Relaxed structures from a DFT study of an adlayer of NH2 on Si-terminated NbSi2(10-12)

They can include metastable forms and reference structures, such as a clean host or a free molecule. Learned potentials proposed many of the starting structures, and made any amorphous part.

A slab (H12N6Nb27Si60), relaxed in rev-vdW-DF2 with the first 45 atoms held:
105
Lattice="14.3393 0 0 -4.658 10.7008 0 0 0 25" pbc="T T F"
Si 10.837 1.617 6
Si 6.56 2.243 6.037
Si -0.275 5.184 6
Si 9.787 5.81 6.037
Si 2.952 8.751 6
Si -1.325 9.377 6.037
Si 13.782 0.504 6.487
Si 2.67 4.071 6.487
Si 5.897 7.638 6.487
Nb 8.364 0.541 6.881
Si 4.105 1.081 6.863
Nb 11.592 4.108 6.881
Si 7.332 4.648 6.863
Nb 0.479 7.674 6.881
Si 10.559 8.215 6.863
Nb 0.284 2.986 7.313
Nb 3.511 6.553 7.313
Nb 6.738 10.12 7.313
Nb 1.702 0.082 7.744
Nb 4.929 3.648 7.744
Nb 8.156 7.215 7.744
Si 9.119 3.031 7.763
Si -1.993 6.598 7.763
Si 1.234 10.165 7.763
Si 12.238 1.901 8.138
Si 1.126 5.468 8.138
Si 4.353 9.035 8.138
Si 6.803 2.023 8.588
Si 2.526 2.649 8.626
Si 10.03 5.59 8.588
Si 5.753 6.216 8.626
Si -1.082 9.157 8.588
Si 8.981 9.783 8.626
Si 9.748 0.911 9.076
Si -1.364 4.478 9.076
Si 1.863 8.045 9.076
Nb 4.331 0.947 9.47
Si 0.071 1.487 9.451
Nb 7.558 4.514 9.47
Si 3.298 5.054 9.451
Nb 10.785 8.081 9.47
Si 6.525 8.621 9.451
Nb 10.589 3.393 9.901
Nb -0.523 6.96 9.901
Nb 2.704 10.526 9.901
Nb 12.01 0.5 10.334
Si 5.097 3.438 10.327
Nb 0.893 4.057 10.309
Si 8.322 6.992 10.325
Nb 4.119 7.624 10.3
Si -2.793 10.569 10.322
Si 8.201 2.315 10.706
Si 11.447 5.859 10.698
Si 0.333 9.434 10.699
Si 2.726 2.426 11.236
Si 12.845 3.122 11.175
Si 1.717 6.648 11.171
Si 9.196 9.542 11.218
Si 4.944 10.21 11.17
Si 5.94 5.981 11.255
Si 5.706 1.342 11.735
Si 8.9 4.9 11.75
Si -2.188 8.485 11.733
Nb 0.285 1.398 12.005
Nb 3.501 4.963 12.005
Nb 6.721 8.507 12.005
Si 10.421 1.874 12.127
Si -0.643 5.457 12.167
Si 2.558 9.017 12.152
Nb 3.334 0.222 12.456
Nb 6.573 3.774 12.456
Nb 9.793 7.335 12.466
Nb 7.972 0.862 12.879
Nb 11.16 4.422 12.875
Si 4.333 7.325 12.941
Nb 0.086 7.985 12.854
Si 12.258 0.055 12.966
Si 1.142 3.774 12.956
Si 4.195 2.788 13.192
Si 7.433 6.334 13.192
Si -3.699 9.924 13.203
Si 12.619 2.264 13.422
Si -2.232 6.733 13.485
Si 0.975 10.287 13.514
Si 8.949 3.213 13.572
Si 1.674 6.087 13.57
Si 4.87 9.631 13.556
N 3.395 1.624 14.361
N 6.673 5.176 14.374
N 9.862 8.73 14.362
H 2.439 1.893 14.625
H 5.735 5.442 14.696
H 8.912 8.985 14.658
N 6.615 0.479 14.754
N 12.236 3.397 14.756
N -1.27 7.6 14.758
H 6.297 1.383 15.109
H -1.599 8.496 15.122
H 3.908 1.313 15.188
H -1.319 3.903 15.173
H 7.254 4.872 15.159
H 10.393 8.391 15.167
H 11.571 3.094 15.469
H -0.819 7.059 15.498
H 2.402 10.638 15.497

A slab (H12N6Nb27Si60), relaxed in rev-vdW-DF2 with the first 45 atoms held:
105
Lattice="14.3393 0 0 -4.658 10.7008 0 0 0 25" pbc="T T F"
Si 10.837 1.617 6
Si 6.56 2.243 6.037
Si -0.275 5.184 6
Si 9.787 5.81 6.037
Si 2.952 8.751 6
Si -1.325 9.377 6.037
Si 13.782 0.504 6.487
Si 2.67 4.071 6.487
Si 5.897 7.638 6.487
Nb 8.364 0.541 6.881
Si 4.105 1.081 6.863
Nb 11.592 4.108 6.881
Si 7.332 4.648 6.863
Nb 0.479 7.674 6.881
Si 10.559 8.215 6.863
Nb 0.284 2.986 7.313
Nb 3.511 6.553 7.313
Nb 6.738 10.12 7.313
Nb 1.702 0.082 7.744
Nb 4.929 3.648 7.744
Nb 8.156 7.215 7.744
Si 9.119 3.031 7.763
Si -1.993 6.598 7.763
Si 1.234 10.165 7.763
Si 12.238 1.901 8.138
Si 1.126 5.468 8.138
Si 4.353 9.035 8.138
Si 6.803 2.023 8.588
Si 2.526 2.649 8.626
Si 10.03 5.59 8.588
Si 5.753 6.216 8.626
Si -1.082 9.157 8.588
Si 8.981 9.783 8.626
Si 9.748 0.911 9.076
Si -1.364 4.478 9.076
Si 1.863 8.045 9.076
Nb 4.331 0.947 9.47
Si 0.071 1.487 9.451
Nb 7.558 4.514 9.47
Si 3.298 5.054 9.451
Nb 10.785 8.081 9.47
Si 6.525 8.621 9.451
Nb 10.589 3.393 9.901
Nb -0.523 6.96 9.901
Nb 2.704 10.526 9.901
Nb 12.005 0.49 10.296
Si 5.07 3.443 10.331
Nb 0.897 4.066 10.333
Si 8.319 6.993 10.313
Nb 4.115 7.606 10.315
Si -2.781 10.57 10.321
Si 8.221 2.291 10.697
Si 11.424 5.872 10.699
Si 0.318 9.429 10.699
Si 2.749 2.435 11.229
Si 12.831 3.077 11.172
Si 5.974 6.002 11.235
Si 1.715 6.66 11.21
Si 9.195 9.566 11.223
Si 4.948 10.189 11.158
Si 5.694 1.337 11.73
Si 8.936 4.917 11.714
Si -2.199 8.482 11.743
Nb 0.269 1.387 12.016
Nb 3.498 4.972 12.036
Nb 6.79 8.533 12.01
Si -0.749 5.448 12.095
Si 10.412 1.91 12.158
Si 2.524 8.995 12.167
Nb 6.586 3.78 12.399
Nb 9.768 7.362 12.436
Nb 3.335 0.221 12.461
Si 12.213 0.279 12.914
Nb 7.966 0.853 12.862
Nb 11.177 4.409 12.874
Si 4.521 7.709 12.908
Nb 0.055 7.969 12.85
Si 1.225 3.589 13.001
Si 4.231 2.781 13.209
Si 7.395 6.218 13.25
Si -3.689 9.915 13.198
Si 1.289 5.811 13.53
Si -2.289 6.726 13.516
Si 0.989 10.275 13.511
Si 12.836 2.584 13.573
Si 8.814 3.193 13.565
Si 5.27 10.037 13.592
N 4.143 6.267 13.928
H 4.992 5.838 14.335
N 3.46 1.594 14.384
N 9.82 8.755 14.352
H 8.871 9.034 14.627
H 2.515 1.858 14.688
H 3.448 6.429 14.667
N 6.631 0.452 14.762
N 9.852 4.047 14.777
N -1.301 7.617 14.751
H 6.321 1.355 15.13
H -1.614 8.529 15.091
H 4.002 1.28 15.193
H 9.451 4.889 15.197
H 10.326 8.423 15.175
H 10.311 3.477 15.49
H -0.876 7.077 15.507
H 2.42 10.604 15.498

A slab (H12N6Nb27Si60), relaxed in rev-vdW-DF2 with the first 45 atoms held:
105
Lattice="14.3393 0 0 -4.658 10.7008 0 0 0 25" pbc="T T F"
Si 10.837 1.617 6
Si 6.56 2.243 6.037
Si -0.275 5.184 6
Si 9.787 5.81 6.037
Si 2.952 8.751 6
Si -1.325 9.377 6.037
Si 13.782 0.504 6.487
Si 2.67 4.071 6.487
Si 5.897 7.638 6.487
Nb 8.364 0.541 6.881
Si 4.105 1.081 6.863
Nb 11.592 4.108 6.881
Si 7.332 4.648 6.863
Nb 0.479 7.674 6.881
Si 10.559 8.215 6.863
Nb 0.284 2.986 7.313
Nb 3.511 6.553 7.313
Nb 6.738 10.12 7.313
Nb 1.702 0.082 7.744
Nb 4.929 3.648 7.744
Nb 8.156 7.215 7.744
Si 9.119 3.031 7.763
Si -1.993 6.598 7.763
Si 1.234 10.165 7.763
Si 12.238 1.901 8.138
Si 1.126 5.468 8.138
Si 4.353 9.035 8.138
Si 6.803 2.023 8.588
Si 2.526 2.649 8.626
Si 10.03 5.59 8.588
Si 5.753 6.216 8.626
Si -1.082 9.157 8.588
Si 8.981 9.783 8.626
Si 9.748 0.911 9.076
Si -1.364 4.478 9.076
Si 1.863 8.045 9.076
Nb 4.331 0.947 9.47
Si 0.071 1.487 9.451
Nb 7.558 4.514 9.47
Si 3.298 5.054 9.451
Nb 10.785 8.081 9.47
Si 6.525 8.621 9.451
Nb 10.589 3.393 9.901
Nb -0.523 6.96 9.901
Nb 2.704 10.526 9.901
Nb 12.011 0.5 10.346
Si 5.095 3.424 10.329
Nb 0.892 4.056 10.308
Si 8.318 6.987 10.324
Nb 4.126 7.633 10.336
Si -2.793 10.57 10.328
Si 8.206 2.309 10.698
Si 11.446 5.861 10.693
Si 0.316 9.451 10.702
Si 2.718 2.409 11.245
Si 12.848 3.133 11.184
Si 5.965 5.955 11.219
Si 1.721 6.656 11.178
Si 9.205 9.536 11.201
Si 4.966 10.263 11.178
Si 5.671 1.333 11.745
Si 8.9 4.902 11.749
Si -2.182 8.485 11.728
Nb 0.269 1.393 12.01
Nb 3.486 4.938 12.005
Nb 6.723 8.502 12.003
Si 10.428 1.891 12.139
Si 2.537 9.012 12.124
Si -0.635 5.468 12.156
Nb 3.339 0.206 12.462
Nb 6.578 3.749 12.468
Nb 9.786 7.334 12.465
Nb 7.936 0.883 12.876
Nb 11.171 4.44 12.875
Nb 0.093 8.012 12.88
Si 12.316 0.035 12.978
Si 1.142 3.754 12.956
Si 4.403 7.166 12.97
Si 4.201 2.77 13.195
Si 7.417 6.334 13.203
Si -3.706 9.921 13.208
Si 12.588 2.26 13.426
Si 4.701 9.389 13.412
Si -2.244 6.74 13.478
Si 8.952 3.219 13.565
Si 1.634 6.069 13.569
Si 1.067 10.351 13.566
N 3.439 1.608 14.372
N 6.68 5.147 14.373
N 9.862 8.721 14.366
H 2.499 1.872 14.689
N 12.285 3.448 14.74
H 5.747 5.394 14.722
N -1.276 7.601 14.748
H 8.912 8.97 14.667
N 4.385 10.556 14.736
H 9.844 0.362 15.122
H -1.232 3.94 15.1
H 7.276 4.816 15.135
H -1.595 8.502 15.111
H 4.015 1.302 15.16
H 10.398 8.381 15.167
H 11.643 3.204 15.494
H -0.824 7.059 15.487
H 3.731 10.287 15.471

A slab (H18N9Nb27Si60), relaxed in rev-vdW-DF2 with the first 45 atoms held:
114
Lattice="14.3393 0 0 -4.658 10.7008 0 0 0 25" pbc="T T F"
Si 10.837 1.617 6
Si 6.56 2.243 6.037
Si -0.275 5.184 6
Si 9.787 5.81 6.037
Si 2.952 8.751 6
Si -1.325 9.377 6.037
Si 13.782 0.504 6.487
Si 2.67 4.071 6.487
Si 5.897 7.638 6.487
Nb 8.364 0.541 6.881
Si 4.105 1.081 6.863
Nb 11.592 4.108 6.881
Si 7.332 4.648 6.863
Nb 0.479 7.674 6.881
Si 10.559 8.215 6.863
Nb 0.284 2.986 7.313
Nb 3.511 6.553 7.313
Nb 6.738 10.12 7.313
Nb 1.702 0.082 7.744
Nb 4.929 3.648 7.744
Nb 8.156 7.215 7.744
Si 9.119 3.031 7.763
Si -1.993 6.598 7.763
Si 1.234 10.165 7.763
Si 12.238 1.901 8.138
Si 1.126 5.468 8.138
Si 4.353 9.035 8.138
Si 6.803 2.023 8.588
Si 2.526 2.649 8.626
Si 10.03 5.59 8.588
Si 5.753 6.216 8.626
Si -1.082 9.157 8.588
Si 8.981 9.783 8.626
Si 9.748 0.911 9.076
Si -1.364 4.478 9.076
Si 1.863 8.045 9.076
Nb 4.331 0.947 9.47
Si 0.071 1.487 9.451
Nb 7.558 4.514 9.47
Si 3.298 5.054 9.451
Nb 10.785 8.081 9.47
Si 6.525 8.621 9.451
Nb 10.589 3.393 9.901
Nb -0.523 6.96 9.901
Nb 2.704 10.526 9.901
Nb 12.011 0.497 10.291
Si 5.091 3.436 10.338
Nb 0.899 4.064 10.291
Si 8.319 7.002 10.338
Nb 4.126 7.631 10.291
Si -2.793 10.569 10.338
Si 8.212 2.304 10.697
Si 11.439 5.871 10.697
Si 0.327 9.438 10.697
Si 12.841 3.081 11.149
Si 1.728 6.648 11.149
Si 4.955 10.214 11.149
Si 2.711 2.425 11.259
Si 5.938 5.992 11.259
Si 9.165 9.559 11.259
Si 5.695 1.337 11.763
Si 8.921 4.905 11.763
Si -2.191 8.471 11.762
Nb 0.263 1.391 12.013
Nb 3.489 4.958 12.013
Nb 6.717 8.525 12.013
Si 10.438 1.843 12.175
Si -0.674 5.411 12.175
Si 2.553 8.977 12.175
Nb 3.342 0.218 12.475
Nb 6.568 3.784 12.475
Nb 9.796 7.352 12.475
Nb 7.976 0.814 12.805
Nb 11.202 4.381 12.805
Nb 0.09 7.948 12.805
Si 12.216 0.252 12.899
Si 1.104 3.818 12.9
Si 4.333 7.387 12.901
Si 4.198 2.783 13.193
Si 7.425 6.349 13.194
Si -3.686 9.917 13.193
Si 8.896 3.116 13.523
Si -2.217 6.683 13.523
Si 1.011 10.251 13.524
Si 12.876 2.585 13.732
Si 1.763 6.152 13.733
Si 4.999 9.726 13.733
N 3.397 1.63 14.373
N 6.623 5.195 14.374
N 9.851 8.764 14.373
H 2.443 1.905 14.641
H 5.67 5.47 14.641
H 8.899 9.04 14.642
N 6.718 0.363 14.768
N 9.943 3.929 14.767
N -1.169 7.498 14.767
H 6.423 1.237 15.204
H 3.913 1.317 15.197
H 9.647 4.803 15.203
H 7.14 4.881 15.197
H -1.464 8.373 15.203
H 10.369 8.451 15.196
H 10.412 3.325 15.448
H -0.699 6.894 15.447
H 2.527 10.46 15.45
N 12.991 2.291 15.474
N 1.879 5.857 15.475
N 5.12 9.43 15.474
H 13.58 1.521 15.798
H 2.464 5.085 15.798
H 5.715 8.663 15.794
H -1.202 3.114 16.061
H 2.024 6.679 16.064
H 5.264 10.253 16.061

A slab (H18N9Nb27Si60), relaxed in rev-vdW-DF2 with the first 45 atoms held:
114
Lattice="14.3393 0 0 -4.658 10.7008 0 0 0 25" pbc="T T F"
Si 10.837 1.617 6
Si 6.56 2.243 6.037
Si -0.275 5.184 6
Si 9.787 5.81 6.037
Si 2.952 8.751 6
Si -1.325 9.377 6.037
Si 13.782 0.504 6.487
Si 2.67 4.071 6.487
Si 5.897 7.638 6.487
Nb 8.364 0.541 6.881
Si 4.105 1.081 6.863
Nb 11.592 4.108 6.881
Si 7.332 4.648 6.863
Nb 0.479 7.674 6.881
Si 10.559 8.215 6.863
Nb 0.284 2.986 7.313
Nb 3.511 6.553 7.313
Nb 6.738 10.12 7.313
Nb 1.702 0.082 7.744
Nb 4.929 3.648 7.744
Nb 8.156 7.215 7.744
Si 9.119 3.031 7.763
Si -1.993 6.598 7.763
Si 1.234 10.165 7.763
Si 12.238 1.901 8.138
Si 1.126 5.468 8.138
Si 4.353 9.035 8.138
Si 6.803 2.023 8.588
Si 2.526 2.649 8.626
Si 10.03 5.59 8.588
Si 5.753 6.216 8.626
Si -1.082 9.157 8.588
Si 8.981 9.783 8.626
Si 9.748 0.911 9.076
Si -1.364 4.478 9.076
Si 1.863 8.045 9.076
Nb 4.331 0.947 9.47
Si 0.071 1.487 9.451
Nb 7.558 4.514 9.47
Si 3.298 5.054 9.451
Nb 10.785 8.081 9.47
Si 6.525 8.621 9.451
Nb 10.589 3.393 9.901
Nb -0.523 6.96 9.901
Nb 2.704 10.526 9.901
Nb 12.015 0.499 10.323
Si 5.09 3.434 10.331
Nb 0.897 4.061 10.299
Si 8.325 6.982 10.34
Nb 4.126 7.627 10.288
Si -2.794 10.563 10.332
Si 8.205 2.321 10.704
Si 11.456 5.856 10.688
Si 0.329 9.445 10.691
Si 1.73 6.651 11.141
Si 2.721 2.421 11.247
Si 12.849 3.121 11.166
Si 9.182 9.54 11.241
Si 4.96 10.212 11.153
Si 5.935 5.978 11.259
Si 5.693 1.335 11.753
Si 8.899 4.883 11.816
Si -2.189 8.481 11.751
Nb 0.283 1.39 12.008
Nb 3.483 4.956 12.009
Nb 6.707 8.495 12.016
Si 10.422 1.871 12.18
Si -0.622 5.427 12.202
Si 2.554 8.982 12.176
Nb 6.567 3.766 12.448
Nb 3.338 0.213 12.471
Nb 9.799 7.331 12.484
Nb 7.972 0.83 12.792
Nb 11.196 4.427 12.837
Nb 0.102 7.968 12.798
Si 12.165 0.098 12.949
Si 1.148 3.824 12.911
Si 4.319 7.364 12.895
Si 4.196 2.781 13.192
Si 7.426 6.327 13.207
Si -3.689 9.918 13.199
Si 12.671 2.308 13.428
Si -2.201 6.717 13.492
Si 1.017 10.266 13.519
Si 8.928 3.116 13.683
Si 1.799 6.194 13.722
Si 4.886 9.656 13.726
N 3.39 1.624 14.366
N 6.675 5.137 14.355
N 9.849 8.751 14.364
H 2.435 1.895 14.632
H 8.897 9.02 14.64
H 5.749 5.391 14.711
N 6.713 0.396 14.765
N 12.204 3.418 14.766
N -1.146 7.468 14.764
H 7.285 4.749 15.09
H 3.904 1.307 15.19
H 6.391 1.265 15.194
H -1.383 3.929 15.235
H -1.443 8.322 15.241
H 10.366 8.419 15.18
H 11.531 3.048 15.444
N 8.962 3.52 15.424
H -0.643 6.852 15.409
N 1.86 5.902 15.472
N 4.978 9.368 15.472
H 2.512 10.496 15.457
H 9.608 4.206 15.815
H 2.435 5.128 15.809
H 5.514 8.565 15.806
H 2.03 6.732 16.044
H 8.652 2.844 16.122
H 5.175 10.184 16.053

A slab (H18N9Nb27Si60), relaxed in rev-vdW-DF2 with the first 45 atoms held:
114
Lattice="14.3393 0 0 -4.658 10.7008 0 0 0 25" pbc="T T F"
Si 10.837 1.617 6
Si 6.56 2.243 6.037
Si -0.275 5.184 6
Si 9.787 5.81 6.037
Si 2.952 8.751 6
Si -1.325 9.377 6.037
Si 13.782 0.504 6.487
Si 2.67 4.071 6.487
Si 5.897 7.638 6.487
Nb 8.364 0.541 6.881
Si 4.105 1.081 6.863
Nb 11.592 4.108 6.881
Si 7.332 4.648 6.863
Nb 0.479 7.674 6.881
Si 10.559 8.215 6.863
Nb 0.284 2.986 7.313
Nb 3.511 6.553 7.313
Nb 6.738 10.12 7.313
Nb 1.702 0.082 7.744
Nb 4.929 3.648 7.744
Nb 8.156 7.215 7.744
Si 9.119 3.031 7.763
Si -1.993 6.598 7.763
Si 1.234 10.165 7.763
Si 12.238 1.901 8.138
Si 1.126 5.468 8.138
Si 4.353 9.035 8.138
Si 6.803 2.023 8.588
Si 2.526 2.649 8.626
Si 10.03 5.59 8.588
Si 5.753 6.216 8.626
Si -1.082 9.157 8.588
Si 8.981 9.783 8.626
Si 9.748 0.911 9.076
Si -1.364 4.478 9.076
Si 1.863 8.045 9.076
Nb 4.331 0.947 9.47
Si 0.071 1.487 9.451
Nb 7.558 4.514 9.47
Si 3.298 5.054 9.451
Nb 10.785 8.081 9.47
Si 6.525 8.621 9.451
Nb 10.589 3.393 9.901
Nb -0.523 6.96 9.901
Nb 2.704 10.526 9.901
Nb 12.013 0.495 10.287
Nb 0.899 4.064 10.325
Si 8.312 6.994 10.329
Nb 4.12 7.616 10.311
Si -2.785 10.57 10.33
Si 5.074 3.445 10.354
Si 8.213 2.295 10.697
Si 11.412 5.877 10.692
Si 0.301 9.428 10.692
Si 4.968 10.225 11.133
Si 2.751 2.442 11.227
Si 12.852 3.082 11.16
Si 1.712 6.655 11.212
Si 9.188 9.562 11.236
Si 5.949 5.982 11.254
Si 5.701 1.342 11.755
Si 8.927 4.903 11.75
Si -2.199 8.475 11.752
Nb 0.262 1.377 12.016
Nb 6.761 8.543 12.002
Si 10.442 1.855 12.12
Nb 3.494 4.987 12.054
Si -0.763 5.43 12.072
Si 2.463 8.999 12.086
Nb 3.336 0.226 12.467
Nb 6.592 3.758 12.474
Nb 9.788 7.354 12.453
Nb 8.004 0.795 12.819
Nb 11.199 4.371 12.812
Nb 0.052 7.961 12.845
Si 12.22 0.3 12.883
Si 4.471 7.915 12.88
Si 1.198 3.561 12.997
Si 4.205 2.784 13.217
Si 7.437 6.355 13.183
Si -3.682 9.913 13.2
Si 8.913 3.097 13.498
Si 1.225 5.768 13.521
Si -2.279 6.675 13.524
Si 0.997 10.268 13.518
Si 12.832 2.567 13.761
Si 5.381 10.115 13.833
N 3.954 6.54 13.937
N 3.442 1.596 14.397
N 6.802 5.124 14.407
H 3.078 6.778 14.435
N 9.841 8.757 14.369
H 8.885 9.03 14.626
H 2.494 1.854 14.698
H 4.636 6.338 14.671
N -1.294 7.589 14.749
N 6.72 0.353 14.763
N 9.914 3.929 14.77
H 5.898 5.249 14.862
H 7.459 4.805 15.12
H -1.619 8.5 15.081
H 6.45 1.249 15.175
H 3.987 1.275 15.199
H 9.659 4.836 15.164
H 10.346 8.437 15.198
N 12.968 2.255 15.498
H 10.378 3.344 15.469
H -0.849 7.066 15.504
N 5.544 9.668 15.543
H 2.494 10.45 15.466
H 13.548 1.475 15.813
H 6.326 9.07 15.818
H -1.218 3.07 16.093
H 5.441 10.428 16.217

A slab (H18N9Nb27Si60), relaxed in rev-vdW-DF2 with the first 45 atoms held:
114
Lattice="14.3393 0 0 -4.658 10.7008 0 0 0 25" pbc="T T F"
Si 10.837 1.617 6
Si 6.56 2.243 6.037
Si -0.275 5.184 6
Si 9.787 5.81 6.037
Si 2.952 8.751 6
Si -1.325 9.377 6.037
Si 13.782 0.504 6.487
Si 2.67 4.071 6.487
Si 5.897 7.638 6.487
Nb 8.364 0.541 6.881
Si 4.105 1.081 6.863
Nb 11.592 4.108 6.881
Si 7.332 4.648 6.863
Nb 0.479 7.674 6.881
Si 10.559 8.215 6.863
Nb 0.284 2.986 7.313
Nb 3.511 6.553 7.313
Nb 6.738 10.12 7.313
Nb 1.702 0.082 7.744
Nb 4.929 3.648 7.744
Nb 8.156 7.215 7.744
Si 9.119 3.031 7.763
Si -1.993 6.598 7.763
Si 1.234 10.165 7.763
Si 12.238 1.901 8.138
Si 1.126 5.468 8.138
Si 4.353 9.035 8.138
Si 6.803 2.023 8.588
Si 2.526 2.649 8.626
Si 10.03 5.59 8.588
Si 5.753 6.216 8.626
Si -1.082 9.157 8.588
Si 8.981 9.783 8.626
Si 9.748 0.911 9.076
Si -1.364 4.478 9.076
Si 1.863 8.045 9.076
Nb 4.331 0.947 9.47
Si 0.071 1.487 9.451
Nb 7.558 4.514 9.47
Si 3.298 5.054 9.451
Nb 10.785 8.081 9.47
Si 6.525 8.621 9.451
Nb 10.589 3.393 9.901
Nb -0.523 6.96 9.901
Nb 2.704 10.526 9.901
Nb 12.011 0.497 10.288
Si 5.068 3.444 10.345
Nb 0.898 4.065 10.3
Si 8.311 6.993 10.323
Nb 4.125 7.615 10.308
Si -2.787 10.576 10.336
Si 8.214 2.298 10.695
Si 11.425 5.875 10.694
Si 0.312 9.438 10.694
Si 12.831 3.074 11.151
Si 5.973 6.006 11.247
Si 1.726 6.666 11.196
Si 9.187 9.567 11.232
Si 4.967 10.218 11.153
Si 2.729 2.443 11.264
Si 8.936 4.914 11.734
Si 5.694 1.335 11.764
Si -2.208 8.484 11.757
Nb 0.251 1.387 12.018
Nb 6.781 8.534 12.005
Nb 3.483 4.983 12.053
Si -0.733 5.408 12.145
Si 10.405 1.882 12.166
Si 2.513 8.978 12.166
Nb 6.596 3.776 12.413
Nb 9.769 7.358 12.443
Nb 3.338 0.225 12.479
Nb 7.995 0.82 12.815
Nb 11.196 4.385 12.817
Nb 0.049 7.957 12.807
Si 12.203 0.317 12.88
Si 1.08 3.718 12.897
Si 4.506 7.779 12.908
Si 4.24 2.794 13.207
Si -3.706 9.922 13.2
Si 7.4 6.224 13.254
Si -2.278 6.7 13.517
Si 1.005 10.249 13.531
Si 8.844 3.163 13.565
Si 1.312 5.878 13.733
Si 12.886 2.625 13.755
Si 5.309 10.039 13.808
N 4.16 6.302 13.892
H 5.043 5.877 14.229
N 3.423 1.629 14.375
N 9.804 8.756 14.353
H 2.47 1.908 14.64
H 8.853 9.03 14.627
H 3.52 6.393 14.694
N 6.726 0.363 14.763
N 9.946 3.941 14.775
N -1.273 7.581 14.752
H -1.578 8.495 15.094
H 3.936 1.319 15.203
H 6.446 1.251 15.185
H 10.313 8.413 15.169
H 9.586 4.769 15.253
H 10.41 3.316 15.44
N 13.017 2.289 15.486
N 1.571 5.754 15.472
H -0.873 7.026 15.51
N 5.448 9.595 15.515
H 2.531 10.468 15.453
H 13.613 1.524 15.807
H 6.107 8.866 15.791
H 1.772 4.885 15.967
H -1.248 3.091 16.111
H 1.488 6.556 16.092
H 5.447 10.352 16.199

A slab (H24N12Nb27Si60), relaxed in rev-vdW-DF2 with the first 45 atoms held:
123
Lattice="14.3393 0 0 -4.658 10.7008 0 0 0 25" pbc="T T F"
Si 10.837 1.617 6
Si 6.56 2.243 6.037
Si -0.275 5.184 6
Si 9.787 5.81 6.037
Si 2.952 8.751 6
Si -1.325 9.377 6.037
Si 13.782 0.504 6.487
Si 2.67 4.071 6.487
Si 5.897 7.638 6.487
Nb 8.364 0.541 6.881
Si 4.105 1.081 6.863
Nb 11.592 4.108 6.881
Si 7.332 4.648 6.863
Nb 0.479 7.674 6.881
Si 10.559 8.215 6.863
Nb 0.284 2.986 7.313
Nb 3.511 6.553 7.313
Nb 6.738 10.12 7.313
Nb 1.702 0.082 7.744
Nb 4.929 3.648 7.744
Nb 8.156 7.215 7.744
Si 9.119 3.031 7.763
Si -1.993 6.598 7.763
Si 1.234 10.165 7.763
Si 12.238 1.901 8.138
Si 1.126 5.468 8.138
Si 4.353 9.035 8.138
Si 6.803 2.023 8.588
Si 2.526 2.649 8.626
Si 10.03 5.59 8.588
Si 5.753 6.216 8.626
Si -1.082 9.157 8.588
Si 8.981 9.783 8.626
Si 9.748 0.911 9.076
Si -1.364 4.478 9.076
Si 1.863 8.045 9.076
Nb 4.331 0.947 9.47
Si 0.071 1.487 9.451
Nb 7.558 4.514 9.47
Si 3.298 5.054 9.451
Nb 10.785 8.081 9.47
Si 6.525 8.621 9.451
Nb 10.589 3.393 9.901
Nb -0.523 6.96 9.901
Nb 2.704 10.526 9.901
Nb 12.009 0.49 10.309
Si 5.065 3.447 10.332
Nb 0.894 4.069 10.286
Si 8.315 7.008 10.329
Nb 4.122 7.617 10.295
Si -2.774 10.568 10.33
Si 8.217 2.287 10.694
Si 11.428 5.854 10.707
Si 0.32 9.434 10.689
Si 2.749 2.436 11.228
Si 1.732 6.639 11.185
Si 9.194 9.573 11.232
Si 4.947 10.229 11.155
Si 12.808 3.041 11.266
Si 5.931 6.003 11.269
Si 8.959 4.893 11.743
Si -2.179 8.484 11.736
Si 5.661 1.363 11.808
Nb 0.296 1.372 11.969
Nb 6.768 8.569 11.982
Si 10.403 1.928 12.123
Nb 3.489 4.942 12.054
Si -0.734 5.41 12.106
Si 2.494 8.982 12.13
Nb 6.596 3.765 12.375
Nb 9.799 7.366 12.425
Nb 3.343 0.214 12.479
Nb 7.986 0.809 12.834
Si 1.089 3.721 12.84
Nb 0.068 7.941 12.798
Nb 11.198 4.402 12.905
Si 4.48 7.781 12.861
Si 12.052 0.37 12.965
Si 7.433 6.347 13.234
Si -3.674 9.921 13.172
Si 4.234 2.825 13.351
Si 8.829 3.139 13.537
Si -2.268 6.74 13.503
Si 0.997 10.22 13.535
Si 1.25 5.816 13.767
Si 5.244 9.967 13.824
N 4.139 6.337 13.9
Si -0.812 1.879 14.154
N 9.811 8.793 14.348
N 3.286 1.622 14.362
H 5.024 6.095 14.386
H 2.307 1.877 14.544
N 5.58 3.36 14.508
N 12.543 3.353 14.584
H 3.437 6.491 14.636
H 8.853 9.08 14.588
N -1.269 7.616 14.744
N 6.781 0.212 14.794
N 9.74 4.147 14.755
H -1.148 4.101 14.874
H 6.194 2.741 15.043
H 9.311 5.047 14.992
N 7.032 6.173 14.986
H 5.325 4.162 15.091
H -1.554 8.549 15.055
H 3.719 1.306 15.233
H 10.302 8.456 15.18
H 2.663 10.209 15.31
H 11.951 3.162 15.401
H 7.189 5.273 15.443
H 6.438 0.904 15.461
N 1.395 5.645 15.523
H -0.862 7.079 15.512
N 5.258 9.5 15.543
H 10.039 3.681 15.616
H 7.319 6.936 15.603
N -0.212 1.438 15.748
H 0.307 0.563 15.822
H 5.801 8.693 15.856
H 1.668 4.776 15.983
H 1.514 6.46 16.124
H 5.297 10.247 16.237
H 13.55 1.577 16.578
